Relaxed surfaces of MoFeAs2 (P21/m)

Miller indices refer to the conventional cell with roughly a = 5.7 Å, b = 3.3 Å, c = 6.2 Å, beta = 90.5°. A slab's termination, or an adsorbate's site, needn't be the most stable one. Unless it was free, the lattice is the bulk crystal's, which may come from another functional.

A (101) slab (16 As, 8 Fe and 8 Mo atoms), relaxed in r2SCAN:
32
Lattice="3.3695 0 0 0 17.167 0 0 0 22.2429" pbc="T T F"
As 0.842 2.995 7.273
As 0.842 11.579 7.273
As 0.842 6.775 7.821
As 0.842 15.359 7.821
Mo 2.527 4.749 8.132
Mo 2.527 13.332 8.132
Fe 0.842 0.556 8.349
Fe 0.842 9.14 8.349
Fe 2.527 7.422 9.608
Fe 2.527 16.006 9.608
Mo 0.842 3.223 9.801
Mo 0.842 11.807 9.801
As 2.527 1.25 9.99
As 2.527 9.833 9.99
As 2.527 4.913 10.636
As 2.527 13.496 10.636
As 0.842 7.201 11.607
As 0.842 15.784 11.607
As 0.842 2.281 12.253
As 0.842 10.864 12.253
Mo 2.527 0.307 12.442
Mo 2.527 8.89 12.442
Fe 0.842 4.691 12.635
Fe 0.842 13.275 12.635
Fe 2.527 2.974 13.894
Fe 2.527 11.557 13.894
Mo 0.842 7.365 14.111
Mo 0.842 15.948 14.111
As 2.527 5.338 14.422
As 2.527 13.922 14.422
As 2.527 0.535 14.969
As 2.527 9.118 14.969

A (101) slab with H added as an adsorbate (32 As, 16 Fe, 1 H and 16 Mo atoms, net moment 0.8 μB), relaxed in r2SCAN with the first 32 atoms held:
65
Lattice="6.739 0 0 0 17.167 0 0 0 22.2429" pbc="T T F"
As 0.842 2.995 6.023
As 4.212 2.995 6.023
As 0.842 11.579 6.023
As 4.212 11.579 6.023
As 0.842 6.775 6.571
As 4.212 6.775 6.571
As 0.842 15.359 6.571
As 4.212 15.359 6.571
Mo 2.527 4.749 6.882
Mo 5.897 4.749 6.882
Mo 2.527 13.332 6.882
Mo 5.897 13.332 6.882
Fe 0.842 0.556 7.099
Fe 4.212 0.556 7.099
Fe 0.842 9.14 7.099
Fe 4.212 9.14 7.099
Fe 2.527 7.422 8.358
Fe 5.897 7.422 8.358
Fe 2.527 16.006 8.358
Fe 5.897 16.006 8.358
Mo 0.842 3.223 8.551
Mo 4.212 3.223 8.551
Mo 0.842 11.807 8.551
Mo 4.212 11.807 8.551
As 2.527 1.25 8.74
As 5.897 1.25 8.74
As 2.527 9.833 8.74
As 5.897 9.833 8.74
As 2.527 4.913 9.386
As 5.897 4.913 9.386
As 2.527 13.496 9.386
As 5.897 13.496 9.386
As 0.843 15.78 10.348
As 4.212 15.785 10.346
As 0.842 7.2 10.353
As 4.212 7.206 10.355
As 0.842 10.797 10.891
As 4.212 2.244 10.956
As 0.843 2.303 11.06
Mo 2.516 0.299 11.189
Mo 5.909 0.299 11.189
Mo 2.537 8.887 11.202
Mo 5.886 8.888 11.202
As 4.211 10.935 11.183
Fe 0.841 4.718 11.349
Fe 0.844 13.265 11.317
Fe 4.212 13.322 11.335
Fe 4.217 4.667 11.374
Fe 2.659 2.921 12.661
Fe 5.765 2.923 12.661
Fe 2.216 11.495 12.72
Fe 6.204 11.495 12.72
Mo 4.212 15.905 12.844
Mo 0.843 7.32 12.851
Mo 4.212 7.322 12.859
Mo 0.843 15.938 12.855
As 2.527 5.291 13.146
As 5.899 5.292 13.148
As 2.521 13.891 13.109
As 5.904 13.891 13.109
As 2.55 0.499 13.72
As 5.875 0.498 13.721
As 2.512 9.04 13.733
As 5.911 9.039 13.734
H 0.847 11.471 13.722

A (101) slab with Cl added as an adsorbate (32 As, 1 Cl, 16 Fe and 16 Mo atoms, net moment 0.1 μB), relaxed in r2SCAN with the first 32 atoms held:
65
Lattice="6.739 0 0 0 17.167 0 0 0 22.2429" pbc="T T F"
As 0.842 2.995 6.023
As 4.212 2.995 6.023
As 0.842 11.579 6.023
As 4.212 11.579 6.023
As 0.842 6.775 6.571
As 4.212 6.775 6.571
As 0.842 15.359 6.571
As 4.212 15.359 6.571
Mo 2.527 4.749 6.882
Mo 5.897 4.749 6.882
Mo 2.527 13.332 6.882
Mo 5.897 13.332 6.882
Fe 0.842 0.556 7.099
Fe 4.212 0.556 7.099
Fe 0.842 9.14 7.099
Fe 4.212 9.14 7.099
Fe 2.527 7.422 8.358
Fe 5.897 7.422 8.358
Fe 2.527 16.006 8.358
Fe 5.897 16.006 8.358
Mo 0.842 3.223 8.551
Mo 4.212 3.223 8.551
Mo 0.842 11.807 8.551
Mo 4.212 11.807 8.551
As 2.527 1.25 8.74
As 5.897 1.25 8.74
As 2.527 9.833 8.74
As 5.897 9.833 8.74
As 2.527 4.913 9.386
As 5.897 4.913 9.386
As 2.527 13.496 9.386
As 5.897 13.496 9.386
As 0.842 7.213 10.342
As 4.212 7.225 10.326
As 0.843 15.788 10.338
As 4.212 15.791 10.329
As 0.842 2.243 10.945
As 0.842 10.829 10.931
As 4.212 2.3 11.043
Mo 2.539 0.303 11.181
Mo 5.885 0.303 11.182
Mo 2.54 8.896 11.21
Mo 5.883 8.896 11.21
As 4.211 10.942 11.226
Fe 4.212 4.696 11.334
Fe 0.842 13.271 11.342
Fe 4.213 13.35 11.269
Fe 0.842 4.653 11.364
Fe 2.402 2.891 12.652
Fe 6.023 2.89 12.653
Mo 4.211 7.236 12.82
Mo 0.841 7.265 12.83
Mo 0.843 15.938 12.833
Mo 4.212 15.964 12.838
Fe 2.161 11.486 12.88
Fe 6.262 11.487 12.88
As 2.549 13.944 13.033
As 5.875 13.945 13.034
As 2.529 5.236 13.141
As 5.895 5.236 13.141
As 2.505 0.52 13.72
As 5.919 0.52 13.72
As 2.547 8.889 13.759
As 5.875 8.889 13.759
Cl 0.842 11.57 14.819

A (101) slab with H added as an adsorbate (32 As, 16 Fe, 1 H and 16 Mo atoms, net moment 0.8 μB), relaxed in r2SCAN with the first 32 atoms held:
65
Lattice="6.739 0 0 0 17.167 0 0 0 22.2429" pbc="T T F"
As 0.842 2.995 6.023
As 4.212 2.995 6.023
As 0.842 11.579 6.023
As 4.212 11.579 6.023
As 0.842 6.775 6.571
As 4.212 6.775 6.571
As 0.842 15.359 6.571
As 4.212 15.359 6.571
Mo 2.527 4.749 6.882
Mo 5.897 4.749 6.882
Mo 2.527 13.332 6.882
Mo 5.897 13.332 6.882
Fe 0.842 0.556 7.099
Fe 4.212 0.556 7.099
Fe 0.842 9.14 7.099
Fe 4.212 9.14 7.099
Fe 2.527 7.422 8.358
Fe 5.897 7.422 8.358
Fe 2.527 16.006 8.358
Fe 5.897 16.006 8.358
Mo 0.842 3.223 8.551
Mo 4.212 3.223 8.551
Mo 0.842 11.807 8.551
Mo 4.212 11.807 8.551
As 2.527 1.25 8.74
As 5.897 1.25 8.74
As 2.527 9.833 8.74
As 5.897 9.833 8.74
As 2.527 4.913 9.386
As 5.897 4.913 9.386
As 2.527 13.496 9.386
As 5.897 13.496 9.386
As 0.842 7.201 10.348
As 4.212 7.195 10.347
As 0.842 15.778 10.356
As 4.212 15.795 10.355
As 0.842 2.212 10.884
As 0.842 10.825 10.952
As 4.212 10.893 11.063
Mo 2.536 0.306 11.204
Mo 5.888 0.306 11.204
As 4.212 2.35 11.177
Mo 2.541 8.882 11.19
Mo 5.882 8.882 11.19
Fe 0.842 4.675 11.323
Fe 4.212 4.736 11.334
Fe 4.212 13.305 11.341
Fe 0.842 13.25 11.375
Fe 2.205 2.902 12.727
Fe 6.218 2.902 12.727
Fe 2.386 11.498 12.665
Fe 6.038 11.498 12.665
Mo 0.842 7.326 12.843
Mo 0.842 15.902 12.849
Mo 4.212 7.346 12.855
Mo 4.212 15.897 12.86
As 2.527 5.303 13.105
As 5.896 5.303 13.105
As 2.531 13.869 13.144
As 5.893 13.869 13.144
As 2.513 0.448 13.737
As 5.911 0.448 13.737
H 0.842 2.874 13.741
As 2.506 9.078 13.722
As 5.917 9.078 13.722

A (101) slab with H added as an adsorbate (32 As, 16 Fe, 1 H and 16 Mo atoms, net moment 0.1 μB), relaxed in r2SCAN with the first 32 atoms held:
65
Lattice="6.739 0 0 0 17.167 0 0 0 22.2429" pbc="T T F"
As 0.842 2.995 6.023
As 4.212 2.995 6.023
As 0.842 11.579 6.023
As 4.212 11.579 6.023
As 0.842 6.775 6.571
As 4.212 6.775 6.571
As 0.842 15.359 6.571
As 4.212 15.359 6.571
Mo 2.527 4.749 6.882
Mo 5.897 4.749 6.882
Mo 2.527 13.332 6.882
Mo 5.897 13.332 6.882
Fe 0.842 0.556 7.099
Fe 4.212 0.556 7.099
Fe 0.842 9.14 7.099
Fe 4.212 9.14 7.099
Fe 2.527 7.422 8.358
Fe 5.897 7.422 8.358
Fe 2.527 16.006 8.358
Fe 5.897 16.006 8.358
Mo 0.842 3.223 8.551
Mo 4.212 3.223 8.551
Mo 0.842 11.807 8.551
Mo 4.212 11.807 8.551
As 2.527 1.25 8.74
As 5.897 1.25 8.74
As 2.527 9.833 8.74
As 5.897 9.833 8.74
As 2.527 4.913 9.386
As 5.897 4.913 9.386
As 2.527 13.496 9.386
As 5.897 13.496 9.386
As 0.831 7.195 10.347
As 4.224 7.202 10.347
As 0.947 16.01 10.321
As 4.113 16.016 10.308
As 0.83 2.335 10.965
As 4.224 2.405 11.094
As 0.903 10.847 11.07
As 4.15 10.843 11.068
Mo 2.524 8.871 11.182
Mo 5.899 8.887 11.186
Fe 5.89 14.905 11.166
Mo 2.54 0.447 11.29
Mo 5.888 0.412 11.261
Fe 4.221 4.784 11.343
Fe 0.837 4.726 11.386
Fe 0.883 13.23 11.431
Fe 4.173 13.223 11.434
Fe 5.894 11.524 12.631
Fe 6.049 2.941 12.717
Fe 2.372 2.966 12.692
Mo 0.763 7.314 12.852
Mo 4.29 7.309 12.857
Mo 0.909 15.987 12.931
Mo 4.146 16.021 12.942
As 2.536 5.309 13.128
As 2.54 14.005 13.149
As 5.893 5.299 13.198
As 5.901 13.902 13.349
As 2.528 8.834 13.709
As 5.897 9.088 13.739
As 5.919 0.565 13.808
As 2.495 0.669 13.8
H 2.528 10.088 14.543

A (101) slab (32 As, 16 Fe and 16 Mo atoms), relaxed in r2SCAN with the first 32 atoms held:
64
Lattice="6.739 0 0 0 17.167 0 0 0 22.2429" pbc="T T F"
As 0.842 2.995 6.023
As 4.212 2.995 6.023
As 0.842 11.579 6.023
As 4.212 11.579 6.023
As 0.842 6.775 6.571
As 4.212 6.775 6.571
As 0.842 15.359 6.571
As 4.212 15.359 6.571
Mo 2.527 4.749 6.882
Mo 5.897 4.749 6.882
Mo 2.527 13.332 6.882
Mo 5.897 13.332 6.882
Fe 0.842 0.556 7.099
Fe 4.212 0.556 7.099
Fe 0.842 9.14 7.099
Fe 4.212 9.14 7.099
Fe 2.527 7.422 8.358
Fe 5.897 7.422 8.358
Fe 2.527 16.006 8.358
Fe 5.897 16.006 8.358
Mo 0.842 3.223 8.551
Mo 4.212 3.223 8.551
Mo 0.842 11.807 8.551
Mo 4.212 11.807 8.551
As 2.527 1.25 8.74
As 5.897 1.25 8.74
As 2.527 9.833 8.74
As 5.897 9.833 8.74
As 2.527 4.913 9.386
As 5.897 4.913 9.386
As 2.527 13.496 9.386
As 5.897 13.496 9.386
As 0.842 7.204 10.354
As 4.212 7.203 10.358
As 0.842 15.786 10.355
As 4.212 15.788 10.358
As 0.842 2.253 10.954
As 0.842 10.836 10.955
As 4.212 2.316 11.064
As 4.212 10.9 11.063
Mo 2.537 0.308 11.195
Mo 5.886 0.308 11.195
Mo 2.538 8.891 11.195
Mo 5.886 8.891 11.195
Fe 0.842 4.679 11.385
Fe 4.212 4.731 11.35
Fe 0.842 13.261 11.385
Fe 4.212 13.314 11.352
Fe 2.387 2.94 12.665
Fe 6.036 2.94 12.665
Fe 2.389 11.524 12.664
Fe 6.034 11.524 12.664
Mo 0.842 7.342 12.849
Mo 0.842 15.927 12.85
Mo 4.212 7.361 12.867
Mo 4.212 15.945 12.867
As 2.534 5.316 13.148
As 5.89 5.316 13.148
As 2.533 13.9 13.149
As 5.89 13.9 13.149
As 2.507 0.511 13.727
As 5.917 0.511 13.727
As 2.506 9.094 13.726
As 5.917 9.094 13.726
